Relaxed crystal structures

Ca2PdIn8 (P4/mmm), relaxed in r2SCAN:
{"group": "P4/mmm", "cell": {"a": 4.704, "c": 12.14}, "sites": [["Ca", "2g", 0, 0, 0.3092], ["Pd", "1a", 0, 0, 0], ["In", "2e", 0, 0.5, 0.5], ["In", "2h", 0.5, 0.5, 0.3033], ["In", "4i", 0, 0.5, 0.1247]]}

Ca12Pd6ZnIn48 (Cmmm), no spin, relaxed in r2SCAN:
{"group": "Cmmm", "cell": {"a": 9.416, "b": 28.23, "c": 12.228}, "sites": [["Zn", "2a", 0, 0, 0], ["Pd", "8p", 0.2524, 0.0839, 0], ["Pd", "4e", 0.25, 0.25, 0], ["Ca", "16r", 0.25, 0.0837, 0.3098], ["Ca", "8m", 0.25, 0.25, 0.3084], ["In", "4k", 0, 0, 0.297], ["In", "4l", 0, 0.5, 0.314], ["In", "8n", 0, 0.1674, 0.3103], ["In", "8n", 0, 0.3331, 0.304], ["In", "4h", 0.2445, 0, 0.5], ["In", "8q", 0.2535, 0.1671, 0.5], ["In", "4j", 0, 0.0833, 0.5], ["In", "4j", 0, 0.2507, 0.5], ["In", "4j", 0, 0.4152, 0.5], ["In", "8o", 0.261, 0, 0.1268], ["In", "16r", 0.2499, 0.1669, 0.1246], ["In", "8n", 0, 0.0865, 0.1264], ["In", "8n", 0, 0.2493, 0.1242], ["In", "8n", 0, 0.4163, 0.1252]]}

Ca2PdIn8 (P4/mmm), relaxed in BEEF-vdW:
{"group": "P4/mmm", "cell": {"a": 4.807, "c": 12.479}, "sites": [["Ca", "2g", 0, 0, 0.3088], ["Pd", "1a", 0, 0, 0], ["In", "2e", 0, 0.5, 0.5], ["In", "2h", 0.5, 0.5, 0.3063], ["In", "4i", 0, 0.5, 0.1246]]}
